Relaxed structures: Fd-3m HfMo2(100) on Pnma Ir3Si4(100)

3 cells of HfMo2(100) on 4 of Ir3Si4(100), with [001] along [010]; the film is strained by +2.5% and −2.0% in the plane and −0.2% along its normal. The learned potential PET-MAD placed the film on the substrate, for up to three pairs of terminations. DFT then relaxed up to 6 Å on each side of the interface, with the rest of the substrate held and the rest of the film rigid, and the same atoms of each slab alone.

The interface (21 Hf, 48 Ir, 42 Mo and 64 Si atoms), relaxed in r2SCAN+rVV10:
175
Lattice="-7.382 0 0 -3.691 -11.5802 0 0 0 44.8" pbc="T T F"
Si -8.304 -9.004 7.053
Si -4.613 -9.004 7.053
Si -8.304 -3.214 7.053
Si -4.613 -3.214 7.053
Ir -10.151 -10.393 7.392
Ir -6.46 -10.393 7.392
Ir -6.46 -4.603 7.392
Ir -2.769 -4.603 7.392
Ir -8.306 -7.034 8.447
Ir -4.615 -7.034 8.447
Ir -4.615 -1.244 8.447
Ir -0.924 -1.244 8.447
Si -6.46 -8.523 8.786
Si -2.769 -8.523 8.786
Si -6.461 -2.733 8.786
Si -2.77 -2.733 8.786
Si -10.149 -11.193 9.556
Si -6.458 -11.193 9.556
Si -6.458 -5.402 9.556
Si -2.767 -5.402 9.556
Si -8.303 -8.045 10.555
Si -4.612 -8.045 10.555
Si -4.612 -2.255 10.555
Si -0.922 -2.255 10.555
Ir -10.151 -9.324 11.139
Ir -6.46 -9.324 11.139
Ir -6.46 -3.534 11.139
Ir -2.769 -3.534 11.139
Ir -8.307 -11.571 11.178
Ir -4.616 -11.571 11.178
Ir -8.307 -5.781 11.178
Ir -4.616 -5.781 11.178
Si -6.459 -7.044 12.183
Si -2.768 -7.044 12.183
Si -6.459 -1.254 12.183
Si -2.768 -1.254 12.183
Si -8.305 -9.939 12.937
Si -4.614 -9.939 12.937
Si -8.305 -4.149 12.937
Si -4.614 -4.149 12.937
Ir -6.459 -8.687 13.952
Ir -2.768 -8.687 13.952
Ir -8.305 -6.41 13.993
Ir -4.614 -6.41 13.993
Ir -6.459 -2.897 13.952
Ir -2.768 -2.897 13.952
Ir -4.614 -0.62 13.993
Ir -0.923 -0.62 13.993
Si -10.15 -10.934 14.566
Si -6.459 -10.934 14.566
Si -6.459 -5.144 14.566
Si -2.768 -5.144 14.566
Si -8.305 -8.238 15.563
Si -4.614 -8.238 15.563
Si -4.614 -2.448 15.563
Si -0.923 -2.448 15.563
Si -8.305 -11.428 16.338
Si -4.614 -11.428 16.338
Si -8.305 -5.638 16.338
Si -4.614 -5.638 16.338
Ir -10.15 -9.816 16.682
Ir -6.459 -9.816 16.682
Ir -6.459 -4.026 16.682
Ir -2.768 -4.026 16.682
Ir -8.305 -7.555 17.867
Ir -4.614 -7.555 17.867
Ir -4.614 -1.764 17.867
Ir -0.923 -1.764 17.867
Si -6.459 -5.942 18.212
Si -2.768 -5.942 18.212
Si -6.459 -0.152 18.212
Si -2.768 -0.152 18.212
Si -10.15 -9.132 18.986
Si -6.459 -9.132 18.986
Si -6.459 -3.342 18.986
Si -2.768 -3.342 18.986
Si -8.308 -6.438 20.01
Si -4.603 -6.427 20.001
Si -4.621 -0.662 19.992
Si -0.924 -0.672 19.994
Ir -10.16 -10.964 20.515
Ir -4.612 -8.68 20.542
Ir -4.619 -2.928 20.501
Ir -6.463 -10.975 20.571
Ir -8.307 -8.684 20.587
Ir -6.459 -5.187 20.592
Ir -2.761 -5.18 20.563
Ir -8.286 -2.921 20.655
Si -6.45 -7.427 21.631
Si -2.738 -1.679 21.578
Si -6.489 -1.636 21.612
Si -2.766 -7.397 21.735
Si -8.294 -10.314 22.34
Si -4.622 -10.239 22.323
Si -4.564 -4.572 22.379
Si -8.201 -4.551 22.56
Ir -4.631 -2.172 23.138
Ir -10.223 -11.444 23.323
Ir -4.707 -8.07 23.37
Ir -8.211 -8.018 23.409
Ir -2.553 -0.083 23.411
Ir -6.355 -5.798 23.483
Ir -2.669 -5.69 23.453
Ir -0.805 -2.292 23.541
Si -2.859 -3.398 23.915
Si -10.196 -9.18 23.975
Si -6.488 -9.499 24.098
Si -6.298 -3.496 24.174
Si -4.549 -0.27 24.529
Si -1.752 -1.349 25.535
Mo -4.471 -10.076 25.603
Si -5.245 -5.22 25.584
Si -8.553 -8.799 25.663
Mo -6.144 -7.778 25.728
Mo -8.128 -6.094 25.696
Mo -4.595 -2.445 25.935
Mo -6.465 -0.691 25.907
Mo -2.495 -4.413 26.068
Hf -3.424 -7.179 26.642
Hf -7.179 -10.964 26.792
Hf -7.259 -3.339 26.884
Mo -10.008 -10.065 27.58
Mo -6.273 -6.169 27.782
Mo -2.622 -2.32 27.816
Mo -0.791 -0.365 27.753
Mo -8.068 -8.004 27.861
Mo -4.41 -4.279 27.86
Hf -5.326 -9.041 28.592
Hf -9.048 -5.242 28.717
Hf -5.39 -1.337 28.678
Mo -8.144 -10.033 29.598
Mo -2.606 -8.128 29.587
Mo -4.419 -6.21 29.64
Mo -2.616 -0.36 29.613
Mo -6.295 -4.252 29.66
Mo -0.766 -2.315 29.652
Hf -3.523 -10.987 30.536
Hf -7.21 -7.161 30.583
Hf -3.522 -3.281 30.589
Mo -6.294 -10.044 31.506
Mo -4.447 -8.114 31.505
Mo -2.603 -6.184 31.506
Mo -8.139 -4.254 31.505
Mo -6.294 -2.324 31.506
Mo -4.447 -0.394 31.505
Hf -9.06 -9.079 32.445
Hf -5.369 -5.219 32.445
Hf -1.678 -1.359 32.445
Mo -4.445 -10.042 33.379
Mo -6.293 -8.12 33.379
Mo -8.136 -6.182 33.379
Mo -2.602 -4.26 33.379
Mo -4.445 -2.322 33.379
Mo -6.293 -0.399 33.379
Hf -7.212 -11.006 34.321
Hf -3.521 -7.146 34.321
Hf -7.212 -3.286 34.321
Mo -9.971 -10.051 35.227
Mo -8.141 -8.099 35.237
Mo -6.28 -6.191 35.227
Mo -4.45 -4.239 35.237
Mo -2.589 -2.33 35.227
Mo -0.759 -0.379 35.237
Hf -5.358 -9.069 36.148
Hf -1.667 -5.209 36.148
Hf -5.358 -1.349 36.148
Mo -8.095 -10.103 37.073
Mo -2.627 -8.048 37.073
Mo -4.404 -6.243 37.073
Mo -6.318 -4.188 37.073
Mo -8.095 -2.383 37.073
Mo -2.627 -0.328 37.073
Hf -10.876 -10.983 37.815
Hf -7.185 -7.123 37.815
Hf -3.494 -3.263 37.815

The strained slab of Fd-3m HfMo2(100) alone (21 Hf and 42 Mo atoms), relaxed in r2SCAN+rVV10:
63
Lattice="-7.382 0 0 -3.691 -11.5802 0 0 0 25.6" pbc="T T F"
Mo -6.163 -8.339 6.897
Mo -4.548 -2.207 6.888
Mo -4.605 -9.873 6.953
Mo -8.15 -5.972 6.954
Mo -2.544 -4.559 6.967
Mo -6.083 -0.656 6.958
Hf -7.191 -11.06 7.774
Hf -3.483 -7.218 7.785
Hf -7.215 -3.318 7.785
Mo -9.947 -10.09 8.637
Mo -8.157 -8.194 8.644
Mo -6.271 -6.222 8.639
Mo -4.429 -4.315 8.639
Mo -2.541 -2.344 8.643
Mo -0.753 -0.449 8.64
Hf -5.363 -9.126 9.655
Hf -9.04 -5.268 9.656
Hf -5.336 -1.411 9.655
Mo -4.428 -6.236 10.542
Mo -6.269 -4.302 10.542
Mo -8.121 -10.101 10.554
Mo -9.974 -8.161 10.553
Mo -8.106 -2.376 10.556
Mo -2.578 -0.436 10.555
Hf -10.885 -11.059 11.502
Hf -7.199 -7.199 11.502
Hf -3.498 -3.339 11.503
Mo -6.273 -10.093 12.438
Mo -4.426 -8.163 12.437
Mo -2.582 -6.233 12.438
Mo -8.117 -4.303 12.437
Mo -6.272 -2.373 12.438
Mo -4.426 -0.443 12.437
Hf -9.039 -9.128 13.378
Hf -5.348 -5.268 13.378
Hf -1.657 -1.408 13.378
Mo -4.424 -10.091 14.311
Mo -6.271 -8.169 14.311
Mo -8.115 -6.231 14.311
Mo -2.58 -4.309 14.311
Mo -4.423 -2.371 14.311
Mo -6.271 -0.449 14.311
Hf -7.191 -11.055 15.253
Hf -3.5 -7.195 15.253
Hf -7.191 -3.335 15.253
Mo -9.949 -10.1 16.16
Mo -8.119 -8.148 16.17
Mo -6.258 -6.24 16.16
Mo -4.428 -4.288 16.17
Mo -2.567 -2.38 16.16
Mo -0.737 -0.428 16.17
Hf -5.336 -9.118 17.081
Hf -9.027 -5.258 17.081
Hf -5.336 -1.398 17.081
Mo -8.073 -10.152 18.005
Mo -2.605 -8.097 18.005
Mo -4.382 -6.292 18.005
Mo -6.296 -4.237 18.005
Mo -8.073 -2.432 18.005
Mo -2.605 -0.377 18.005
Hf -10.855 -11.032 18.747
Hf -7.164 -7.172 18.747
Hf -3.473 -3.312 18.747

The interface (21 Hf, 48 Ir, 42 Mo and 64 Si atoms), relaxed in r2SCAN+rVV10:
175
Lattice="-7.382 0 0 -3.691 -11.5802 0 0 0 44.8" pbc="T T F"
Si -8.304 -9.004 6.911
Si -4.613 -9.004 6.911
Si -8.304 -3.214 6.911
Si -4.613 -3.214 6.911
Ir -10.151 -10.393 7.25
Ir -6.46 -10.393 7.25
Ir -6.46 -4.603 7.25
Ir -2.769 -4.603 7.25
Ir -8.306 -7.034 8.306
Ir -4.615 -7.034 8.306
Ir -4.615 -1.244 8.306
Ir -0.924 -1.244 8.306
Si -6.46 -8.523 8.645
Si -2.769 -8.523 8.645
Si -6.461 -2.733 8.645
Si -2.77 -2.733 8.645
Si -10.149 -11.193 9.414
Si -6.458 -11.193 9.414
Si -6.458 -5.402 9.414
Si -2.767 -5.402 9.414
Si -8.303 -8.045 10.413
Si -4.612 -8.045 10.413
Si -4.612 -2.255 10.413
Si -0.922 -2.255 10.413
Ir -8.307 -11.571 11.036
Ir -4.616 -11.571 11.036
Ir -10.151 -9.324 10.998
Ir -6.46 -9.324 10.998
Ir -8.307 -5.781 11.036
Ir -4.616 -5.781 11.036
Ir -6.46 -3.534 10.998
Ir -2.769 -3.534 10.998
Si -6.459 -7.044 12.042
Si -2.768 -7.044 12.042
Si -6.459 -1.254 12.042
Si -2.768 -1.254 12.042
Si -8.305 -9.939 12.795
Si -4.614 -9.939 12.795
Si -8.305 -4.149 12.795
Si -4.614 -4.149 12.795
Ir -6.459 -8.687 13.811
Ir -2.768 -8.687 13.811
Ir -6.459 -2.897 13.811
Ir -2.768 -2.897 13.811
Ir -8.305 -6.41 13.851
Ir -4.614 -6.41 13.851
Ir -4.614 -0.62 13.851
Ir -0.923 -0.62 13.851
Si -10.15 -10.934 14.424
Si -6.459 -10.934 14.424
Si -6.459 -5.144 14.424
Si -2.768 -5.144 14.424
Si -8.305 -8.238 15.422
Si -4.614 -8.238 15.422
Si -4.614 -2.448 15.422
Si -0.923 -2.448 15.422
Si -8.305 -11.428 16.196
Si -4.614 -11.428 16.196
Si -8.305 -5.638 16.196
Si -4.614 -5.638 16.196
Ir -10.15 -9.816 16.541
Ir -6.459 -9.816 16.541
Ir -6.459 -4.026 16.541
Ir -2.768 -4.026 16.541
Ir -8.305 -7.555 17.725
Ir -4.614 -7.555 17.725
Ir -4.614 -1.764 17.725
Ir -0.923 -1.764 17.725
Si -6.459 -5.942 18.07
Si -2.768 -5.942 18.07
Si -6.459 -0.152 18.07
Si -2.768 -0.152 18.07
Si -10.15 -9.132 18.844
Si -6.459 -9.132 18.844
Si -6.459 -3.342 18.844
Si -2.768 -3.342 18.844
Si -8.321 -6.466 19.863
Si -4.62 -6.453 19.865
Si -4.611 -0.629 19.863
Si -0.915 -0.633 19.861
Ir -4.622 -2.907 20.316
Ir -10.148 -10.961 20.444
Ir -8.289 -8.717 20.426
Ir -6.483 -5.188 20.397
Ir -2.78 -5.188 20.378
Ir -0.937 -2.892 20.45
Ir -6.447 -10.969 20.459
Ir -4.595 -8.698 20.508
Si -2.767 -7.456 21.535
Si -6.411 -7.437 21.508
Si -6.496 -1.605 21.463
Si -2.754 -1.647 21.461
Si -8.275 -4.565 22.238
Si -4.735 -4.405 22.188
Si -8.2 -10.349 22.354
Si -4.549 -10.171 22.399
Ir -4.674 -2.111 22.948
Ir -8.19 -8.064 23.115
Ir -2.916 -5.68 23.171
Ir -10.123 -11.421 23.336
Ir -6.362 -5.721 23.26
Ir -8.131 -2.36 23.275
Ir -2.58 -0.058 23.327
Ir -4.703 -7.997 23.539
Si -2.776 -3.371 23.662
Si -10.125 -9.104 24.09
Si -6.284 -9.506 24.294
Si -8.391 -6.184 24.556
Si -7.195 -4.109 24.831
Si -4.322 -0.73 24.82
Si -4.583 -11.477 25.227
Mo -4.655 -3.555 25.264
Mo -6.593 -1.704 25.263
Si -3.083 -5.39 25.558
Mo -7.922 -8.366 25.673
Hf -5.676 -6.393 25.953
Hf -1.95 -2.508 26.134
Hf -9.516 -10.479 26.278
Mo -4.852 -9.261 26.646
Mo -6.651 -11.126 26.736
Mo -2.857 -7.528 26.895
Mo -8.377 -5.505 26.967
Mo -6.561 -3.57 27.194
Mo -4.705 -1.639 27.152
Hf -3.763 -4.53 28.016
Hf -0.219 -0.622 27.969
Hf -7.481 -8.399 28.18
Mo -4.689 -7.404 28.816
Mo -8.42 -11.268 28.924
Mo -10.332 -9.321 28.868
Mo -6.538 -5.503 28.937
Mo -2.872 -1.569 28.91
Mo -8.437 -3.547 28.962
Hf -5.643 -10.286 29.811
Hf -9.339 -6.461 29.837
Hf -5.638 -2.568 29.891
Mo -10.286 -11.26 30.791
Mo -8.416 -9.357 30.782
Mo -6.544 -7.405 30.794
Mo -4.703 -5.485 30.784
Mo -2.858 -3.561 30.811
Mo -1.047 -1.598 30.78
Hf -3.799 -8.376 31.734
Hf -7.49 -4.516 31.734
Hf -3.799 -0.655 31.734
Mo -4.722 -11.271 32.672
Mo -6.569 -9.341 32.673
Mo -8.413 -7.411 32.672
Mo -2.878 -5.481 32.673
Mo -4.722 -3.551 32.672
Mo -6.569 -1.621 32.673
Hf -9.338 -10.315 33.599
Hf -5.647 -6.455 33.599
Hf -1.956 -2.595 33.599
Mo -6.574 -11.269 34.508
Mo -2.883 -7.409 34.508
Mo -6.574 -3.549 34.508
Mo -4.717 -9.34 34.571
Mo -8.408 -5.48 34.571
Mo -4.717 -1.619 34.571
Hf -7.492 -8.382 35.462
Hf -3.801 -4.521 35.462
Hf -7.492 -0.661 35.462
Mo -8.406 -11.26 36.447
Mo -10.234 -9.339 36.419
Mo -4.715 -7.4 36.447
Mo -6.543 -5.479 36.419
Mo -8.406 -3.54 36.447
Mo -2.852 -1.619 36.419
Hf -5.672 -10.353 37.173
Hf -9.363 -6.493 37.173
Hf -5.672 -2.633 37.173
Mo -8.412 -9.356 37.943
Mo -4.721 -5.496 37.943
Mo -1.03 -1.636 37.943

The strained slab of Fd-3m HfMo2(100) alone (21 Hf and 42 Mo atoms), relaxed in r2SCAN+rVV10:
63
Lattice="-7.382 0 0 -3.691 -11.5802 0 0 0 25.6" pbc="T T F"
Mo -8.416 -7.495 6.526
Mo -4.529 -3.735 6.563
Mo -6.602 -1.52 6.59
Hf -5.643 -6.508 7.32
Hf -1.875 -2.675 7.328
Hf -9.272 -10.332 7.354
Mo -6.467 -3.62 8.01
Mo -4.626 -1.659 8.009
Mo -6.459 -11.296 8.109
Mo -4.647 -9.5 8.127
Mo -2.849 -7.529 8.068
Mo -8.358 -5.615 8.091
Hf -7.428 -8.456 9.05
Hf -3.728 -4.602 9.068
Hf -7.438 -0.716 9.073
Mo -4.687 -7.471 9.943
Mo -8.319 -11.348 9.982
Mo -10.217 -9.439 10.007
Mo -6.538 -5.543 10.002
Mo -8.338 -3.638 9.958
Mo -2.805 -1.707 9.987
Hf -5.585 -10.388 10.912
Hf -9.279 -6.525 10.912
Hf -5.578 -2.665 10.91
Mo -4.665 -5.567 11.843
Mo -10.18 -11.361 11.866
Mo -8.362 -9.424 11.851
Mo -6.495 -7.5 11.87
Mo -2.818 -3.633 11.863
Mo -0.966 -1.72 11.858
Hf -3.737 -8.463 12.796
Hf -7.428 -4.603 12.796
Hf -3.737 -0.743 12.796
Mo -4.66 -11.358 13.735
Mo -6.507 -9.428 13.736
Mo -8.351 -7.498 13.735
Mo -2.816 -5.568 13.736
Mo -4.66 -3.638 13.735
Mo -6.507 -1.708 13.736
Hf -9.277 -10.402 14.662
Hf -5.585 -6.542 14.662
Hf -1.895 -2.682 14.662
Mo -6.512 -11.356 15.571
Mo -4.655 -9.427 15.634
Mo -2.821 -7.496 15.571
Mo -8.346 -5.567 15.634
Mo -6.512 -3.636 15.571
Mo -4.655 -1.707 15.634
Hf -7.43 -8.469 16.525
Hf -3.739 -4.609 16.525
Hf -7.43 -0.749 16.525
Mo -8.344 -11.347 17.509
Mo -10.172 -9.426 17.482
Mo -4.653 -7.487 17.509
Mo -6.481 -5.566 17.482
Mo -8.344 -3.627 17.509
Mo -2.79 -1.706 17.482
Hf -5.61 -10.441 18.236
Hf -9.301 -6.581 18.236
Hf -5.61 -2.72 18.236
Mo -8.35 -9.443 19.006
Mo -4.659 -5.583 19.006
Mo -0.968 -1.723 19.006

The interface (21 Hf, 48 Ir, 42 Mo and 64 Si atoms), relaxed in r2SCAN+rVV10:
175
Lattice="-7.382 0 0 -3.691 -11.5802 0 0 0 44.8" pbc="T T F"
Si -8.31 -9.828 6.939
Si -4.619 -9.828 6.939
Si -8.31 -4.038 6.939
Si -4.619 -4.038 6.939
Ir -8.313 -6.416 7.823
Ir -4.622 -6.416 7.823
Ir -4.622 -0.626 7.823
Ir -0.931 -0.626 7.823
Ir -6.465 -8.637 7.871
Ir -2.774 -8.637 7.871
Ir -6.465 -2.847 7.871
Ir -2.774 -2.847 7.871
Si -10.158 -10.955 8.264
Si -6.467 -10.955 8.264
Si -6.467 -5.165 8.264
Si -2.776 -5.165 8.264
Si -8.308 -8.261 9.396
Si -4.617 -8.261 9.396
Si -4.617 -2.47 9.396
Si -0.926 -2.47 9.396
Si -8.307 -11.428 10.109
Si -4.616 -11.428 10.109
Si -8.307 -5.638 10.109
Si -4.616 -5.638 10.109
Ir -10.152 -9.861 10.499
Ir -6.461 -9.861 10.499
Ir -6.461 -4.071 10.499
Ir -2.77 -4.071 10.499
Ir -8.306 -7.554 11.674
Ir -4.615 -7.554 11.674
Ir -4.615 -1.764 11.674
Ir -0.924 -1.764 11.674
Si -6.459 -5.942 12.019
Si -2.768 -5.942 12.019
Si -6.459 -0.152 12.019
Si -2.768 -0.152 12.019
Si -10.15 -9.132 12.794
Si -6.459 -9.132 12.794
Si -6.459 -3.342 12.794
Si -2.768 -3.342 12.794
Si -8.305 -6.436 13.791
Si -4.614 -6.436 13.791
Si -4.614 -0.646 13.791
Si -0.923 -0.646 13.791
Ir -10.15 -10.96 14.364
Ir -6.459 -10.96 14.364
Ir -8.305 -8.683 14.404
Ir -4.614 -8.683 14.404
Ir -6.459 -5.17 14.364
Ir -2.768 -5.17 14.364
Ir -4.614 -2.893 14.404
Ir -0.923 -2.893 14.404
Si -6.459 -7.431 15.42
Si -2.768 -7.431 15.42
Si -6.459 -1.641 15.42
Si -2.768 -1.641 15.42
Si -8.305 -10.326 16.173
Si -4.614 -10.326 16.173
Si -8.305 -4.536 16.173
Si -4.614 -4.536 16.173
Ir -10.15 -11.578 17.189
Ir -6.459 -11.578 17.189
Ir -8.305 -8.065 17.23
Ir -4.614 -8.065 17.23
Ir -6.459 -5.788 17.189
Ir -2.768 -5.788 17.189
Ir -4.614 -2.275 17.23
Ir -0.923 -2.275 17.23
Si -10.15 -9.331 17.802
Si -6.459 -9.331 17.802
Si -6.459 -3.541 17.802
Si -2.768 -3.541 17.802
Si -8.305 -6.237 18.8
Si -4.614 -6.237 18.8
Si -4.614 -0.447 18.8
Si -0.923 -0.447 18.8
Si -8.294 -8.831 19.587
Si -4.631 -8.824 19.582
Si -4.613 -3.059 19.581
Si -8.316 -3.046 19.604
Ir -10.164 -10.41 19.914
Ir -6.455 -10.427 19.926
Ir -2.766 -4.66 19.905
Ir -6.464 -4.65 19.904
Ir -8.306 -6.886 21.072
Ir -4.62 -6.898 21.089
Ir -4.588 -1.19 21.06
Ir -0.97 -1.147 21.135
Si -2.791 -8.443 21.357
Si -6.456 -8.479 21.472
Si -6.481 -2.721 21.497
Si -2.794 -2.769 21.555
Si -10.177 -11.47 22.193
Si -6.38 -11.105 22.25
Si -6.412 -5.327 22.191
Si -2.837 -5.338 22.181
Si -8.451 -7.984 23.26
Si -4.458 -8.05 23.394
Ir -10.074 -9.516 23.47
Si -4.679 -2.185 23.453
Ir -8.23 -11.501 23.592
Si -1 -2.13 23.565
Ir -8.394 -5.671 23.712
Ir -6.492 -9.163 23.838
Ir -4.585 -5.737 23.83
Ir -6.557 -3.557 23.785
Ir -4.668 -11.446 23.869
Ir -2.891 -3.569 23.865
Si -6.579 -6.928 24.388
Si -2.45 -6.162 25.537
Si -5.915 -10.469 25.733
Si -5.909 -2.42 25.74
Mo -3.011 -1.525 25.716
Mo -1.2 -3.521 25.846
Mo -3.266 -9.488 25.901
Mo -8.752 -10.994 26.016
Mo -4.88 -7.362 26.065
Mo -6.64 -5.235 26.087
Hf -4.027 -4.338 26.807
Hf -7.699 -8.316 26.877
Hf -0.395 -0.636 26.903
Mo -3.087 -7.375 27.808
Mo -8.67 -5.402 27.85
Mo -4.93 -1.506 27.825
Mo -6.845 -11.255 27.895
Mo -4.972 -9.318 27.915
Mo -6.812 -3.478 27.923
Hf -2.21 -2.533 28.718
Hf -9.586 -10.253 28.76
Hf -5.849 -6.384 28.765
Mo -4.963 -11.233 29.73
Mo -6.829 -9.271 29.729
Mo -8.651 -7.351 29.695
Mo -3.118 -5.408 29.704
Mo -4.946 -3.484 29.713
Mo -6.808 -1.564 29.715
Hf -4.037 -8.312 30.659
Hf -7.745 -4.462 30.652
Hf -4.046 -0.604 30.656
Mo -10.507 -11.21 31.594
Mo -8.66 -9.28 31.593
Mo -6.816 -7.35 31.594
Mo -4.969 -5.42 31.593
Mo -3.125 -3.49 31.594
Mo -1.278 -1.56 31.593
Hf -5.891 -10.245 32.533
Hf -2.2 -6.385 32.533
Hf -5.891 -2.525 32.533
Mo -8.658 -11.208 33.467
Mo -3.123 -9.285 33.467
Mo -4.967 -7.348 33.467
Mo -6.814 -5.425 33.467
Mo -1.276 -3.488 33.467
Mo -3.123 -1.565 33.467
Hf -7.734 -8.312 34.409
Hf -4.043 -4.452 34.409
Hf -0.352 -0.592 34.409
Mo -6.802 -11.216 35.316
Mo -4.971 -9.265 35.326
Mo -3.111 -7.356 35.316
Mo -8.662 -5.405 35.326
Mo -6.802 -3.496 35.316
Mo -4.971 -1.545 35.326
Hf -9.571 -10.235 36.236
Hf -5.88 -6.375 36.236
Hf -2.189 -2.515 36.236
Mo -4.925 -11.269 37.161
Mo -6.84 -9.214 37.161
Mo -8.616 -7.409 37.161
Mo -3.148 -5.353 37.161
Mo -4.925 -3.549 37.161
Mo -6.84 -1.493 37.161
Hf -4.016 -8.289 37.903
Hf -7.707 -4.428 37.903
Hf -4.016 -0.568 37.903
